Relaxed structures from a DFT study of Pt on Ru's site in RuAl (Pm-3m)

They can include metastable forms and reference structures, such as a clean host or a free molecule. Learned potentials proposed many of the starting structures, and made any amorphous part.

A periodic cell (Al64PtRu63), relaxed in PBEsol:
128
Lattice="11.9032 0 0 0 11.9032 0 0 0 11.9032" pbc="T T T"
Pt 0 0.001 -0.001
Ru 5.952 0 -0.001
Ru 8.945 0 -0.001
Ru 0 2.958 -0.001
Ru 5.952 2.977 -0.001
Ru 8.927 2.976 -0.001
Ru 0 5.951 -0.001
Ru 2.978 5.952 -0.001
Ru 5.952 5.952 -0.001
Ru 8.927 5.952 -0.001
Ru 0.001 8.946 0
Ru 5.952 8.927 -0.001
Ru 8.927 8.927 -0.001
Al 1.517 1.517 1.514
Al 4.463 1.485 1.485
Al 7.44 1.486 1.485
Al 10.387 1.516 1.515
Al 1.487 4.462 1.484
Al 4.465 4.465 1.485
Al 7.439 4.465 1.485
Al 10.418 4.463 1.485
Al 1.486 7.44 1.484
Al 4.465 7.438 1.485
Al 7.439 7.439 1.485
Al 10.419 7.44 1.484
Al 1.517 10.388 1.515
Al 4.463 10.418 1.485
Al 7.441 10.417 1.485
Al 10.387 10.388 1.515
Ru 0.001 0 2.957
Ru 2.977 0.001 2.975
Ru 5.952 0 2.976
Ru 8.927 0 2.976
Ru 0.001 2.976 2.976
Ru 2.986 2.985 2.984
Ru 5.952 2.975 2.974
Ru 8.919 2.985 2.984
Ru 0.001 5.951 2.976
Ru 2.975 5.952 2.974
Ru 5.952 5.952 2.974
Ru 8.929 5.952 2.974
Ru 0.001 8.926 2.976
Ru 2.985 8.918 2.984
Ru 5.952 8.928 2.974
Ru 8.919 8.918 2.984
Al 1.486 1.486 4.463
Al 4.466 1.486 4.464
Al 7.438 1.486 4.464
Al 10.418 1.486 4.463
Al 1.486 4.465 4.464
Al 4.468 4.467 4.466
Al 7.436 4.467 4.466
Al 10.418 4.465 4.464
Al 1.486 7.438 4.464
Al 4.468 7.436 4.466
Al 7.436 7.436 4.466
Al 10.418 7.438 4.464
Al 1.486 10.418 4.462
Al 4.465 10.417 4.464
Al 7.439 10.417 4.464
Al 10.418 10.418 4.462
Ru 0 0 5.951
Ru 2.978 0 5.951
Ru 5.952 0 5.951
Ru 8.926 0 5.95
Ru 0.001 2.977 5.951
Ru 2.975 2.975 5.95
Ru 5.952 2.975 5.951
Ru 8.929 2.975 5.951
Ru 0.001 5.951 5.951
Ru 2.975 5.951 5.951
Ru 5.952 5.952 5.951
Ru 8.929 5.952 5.951
Ru 0 8.926 5.951
Ru 2.975 8.928 5.951
Ru 5.952 8.928 5.951
Ru 8.929 8.928 5.95
Al 1.486 1.486 7.439
Al 4.466 1.486 7.437
Al 7.439 1.486 7.437
Al 10.418 1.486 7.439
Al 1.486 4.465 7.438
Al 4.468 4.468 7.435
Al 7.437 4.468 7.435
Al 10.418 4.465 7.438
Al 1.486 7.438 7.437
Al 4.468 7.436 7.435
Al 7.437 7.436 7.435
Al 10.418 7.438 7.437
Al 1.486 10.417 7.439
Al 4.465 10.417 7.437
Al 7.439 10.417 7.437
Al 10.418 10.417 7.439
Ru 0.001 0 8.944
Ru 2.977 0 8.926
Ru 5.952 -0.001 8.925
Ru 8.927 0 8.926
Ru 0 2.976 8.926
Ru 2.986 2.985 8.918
Ru 5.952 2.975 8.928
Ru 8.919 2.985 8.917
Ru 0.001 5.951 8.925
Ru 2.975 5.952 8.928
Ru 5.952 5.952 8.928
Ru 8.929 5.952 8.928
Ru 0 8.926 8.926
Ru 2.985 8.918 8.918
Ru 5.952 8.928 8.928
Ru 8.919 8.918 8.918
Al 1.516 1.516 10.386
Al 4.464 1.485 10.417
Al 7.44 1.485 10.416
Al 10.388 1.516 10.386
Al 1.486 4.463 10.417
Al 4.466 4.465 10.417
Al 7.439 4.465 10.416
Al 10.418 4.463 10.417
Al 1.485 7.44 10.418
Al 4.466 7.438 10.417
Al 7.439 7.438 10.417
Al 10.419 7.44 10.417
Al 1.516 10.387 10.386
Al 4.464 10.417 10.417
Al 7.441 10.417 10.416
Al 10.388 10.387 10.387
Ru 2.959 0 11.902
Ru 2.977 2.976 11.901
Ru 2.977 8.926 11.902
